Relaxed structures: ScTi2Ir9

One point defect at a time was put into ScTi2Ir9: Ti-on-Sc antisite; Ir vacancy (site 1 of 4). The perfect cell has 48 atoms. Its lattice was held, and the atoms relaxed.

ScTi2Ir9 (P4/mmm), relaxed in PBEsol:
{"group": "P4/mmm", "cell": {"a": 3.854, "c": 11.562}, "sites": [["Ir", "1c", 0.5, 0.5, 0], ["Ir", "2e", 0, 0.5, 0.5], ["Ir", "2h", 0.5, 0.5, 0.3354], ["Ir", "4i", 0, 0.5, 0.1726], ["Sc", "1a", 0, 0, 0], ["Ti", "2g", 0, 0, 0.3336]]}

ScTi2Ir9 (P4/mmm), relaxed in r2SCAN+rVV10:
{"group": "P4/mmm", "cell": {"a": 3.862, "c": 11.589}, "sites": [["Ir", "1c", 0.5, 0.5, 0], ["Ir", "2e", 0, 0.5, 0.5], ["Ir", "2h", 0.5, 0.5, 0.3355], ["Ir", "4i", 0, 0.5, 0.1729], ["Sc", "1a", 0, 0, 0], ["Ti", "2g", 0, 0, 0.3337]]}

A neutral Ti-on-Sc antisite in ScTi2Ir9 (P4/mmm), 48-atom cell, relaxed in r2SCAN:
{"group": "I4/mmm", "cell": {"a": 7.746, "c": 23.246}, "sites": [["Ir", "8h", 0.246, 0.246, 0], ["Ir", "16m", 0.2496, 0.2496, 0.1675], ["Ir", "16n", 0, 0.2466, 0.0853], ["Ir", "16n", 0, 0.2502, 0.2501], ["Ir", "16n", 0, 0.2502, 0.4138], ["Sc", "2b", 0, 0, 0.5], ["Sc", "4c", 0, 0.5, 0], ["Ti", "2a", 0, 0, 0], ["Ti", "4e", 0, 0, 0.1674], ["Ti", "4e", 0, 0, 0.3335], ["Ti", "8g", 0, 0.5, 0.1666]]}

A neutral Ti-on-Sc antisite in ScTi2Ir9 (P4/mmm), 48-atom cell, relaxed in PBEsol:
{"group": "I4/mmm", "cell": {"a": 7.709, "c": 23.124}, "sites": [["Ir", "8h", 0.2463, 0.2463, 0], ["Ir", "16m", 0.2497, 0.2497, 0.1675], ["Ir", "16n", 0, 0.2468, 0.0852], ["Ir", "16n", 0, 0.2502, 0.2501], ["Ir", "16n", 0, 0.2503, 0.414], ["Sc", "2b", 0, 0, 0.5], ["Sc", "4c", 0, 0.5, 0], ["Ti", "2a", 0, 0, 0], ["Ti", "4e", 0, 0, 0.1672], ["Ti", "4e", 0, 0, 0.3336], ["Ti", "8g", 0, 0.5, 0.1666]]}

A neutral Ti-on-Sc antisite in ScTi2Ir9 (P4/mmm), 48-atom cell, relaxed in r2SCAN+rVV10:
{"group": "I4/mmm", "cell": {"a": 7.724, "c": 23.177}, "sites": [["Ir", "8h", 0.2462, 0.2462, 0], ["Ir", "16m", 0.2496, 0.2496, 0.1675], ["Ir", "16n", 0, 0.2467, 0.0852], ["Ir", "16n", 0, 0.2502, 0.2501], ["Ir", "16n", 0, 0.2503, 0.4139], ["Sc", "2b", 0, 0, 0.5], ["Sc", "4c", 0, 0.5, 0], ["Ti", "2a", 0, 0, 0], ["Ti", "4e", 0, 0, 0.1673], ["Ti", "4e", 0, 0, 0.3335], ["Ti", "8g", 0, 0.5, 0.1666]]}

A neutral Ir vacancy (site 1 of 4) in ScTi2Ir9 (P4/mmm), 48-atom cell, relaxed in r2SCAN:
{"group": "I4/mmm", "cell": {"a": 7.746, "c": 23.246}, "sites": [["Ir", "2a", 0, 0, 0], ["Ir", "4c", 0, 0.5, 0], ["Ir", "4e", 0, 0, 0.1681], ["Ir", "4e", 0, 0, 0.3326], ["Ir", "8g", 0, 0.5, 0.167], ["Ir", "16n", 0, 0.2488, 0.4117], ["Ir", "16n", 0, 0.2494, 0.0856], ["Ir", "16n", 0, 0.2508, 0.2501], ["Sc", "8h", 0.243, 0.243, 0.5], ["Ti", "16m", 0.2479, 0.2479, 0.1676]]}

A neutral Ir vacancy (site 1 of 4) in ScTi2Ir9 (P4/mmm), 48-atom cell, relaxed in PBEsol:
{"group": "I4/mmm", "cell": {"a": 7.709, "c": 23.124}, "sites": [["Ir", "2a", 0, 0, 0], ["Ir", "4c", 0, 0.5, 0], ["Ir", "4e", 0, 0, 0.1679], ["Ir", "4e", 0, 0, 0.3325], ["Ir", "8g", 0, 0.5, 0.1672], ["Ir", "16n", 0, 0.2489, 0.4118], ["Ir", "16n", 0, 0.2495, 0.0854], ["Ir", "16n", 0, 0.2506, 0.2501], ["Sc", "8h", 0.2422, 0.2422, 0.5], ["Ti", "16m", 0.2482, 0.2482, 0.1674]]}

A neutral Ir vacancy (site 1 of 4) in ScTi2Ir9 (P4/mmm), 48-atom cell, relaxed in r2SCAN+rVV10:
{"group": "I4/mmm", "cell": {"a": 7.724, "c": 23.177}, "sites": [["Ir", "2b", 0, 0, 0.5], ["Ir", "4c", 0, 0.5, 0], ["Ir", "4e", 0, 0, 0.1675], ["Ir", "4e", 0, 0, 0.332], ["Ir", "8g", 0, 0.5, 0.167], ["Ir", "16n", 0, 0.2486, 0.0882], ["Ir", "16n", 0, 0.2494, 0.4145], ["Ir", "16n", 0, 0.2508, 0.2499], ["Sc", "8h", 0.2427, 0.2427, 0], ["Ti", "16m", 0.248, 0.248, 0.3324]]}
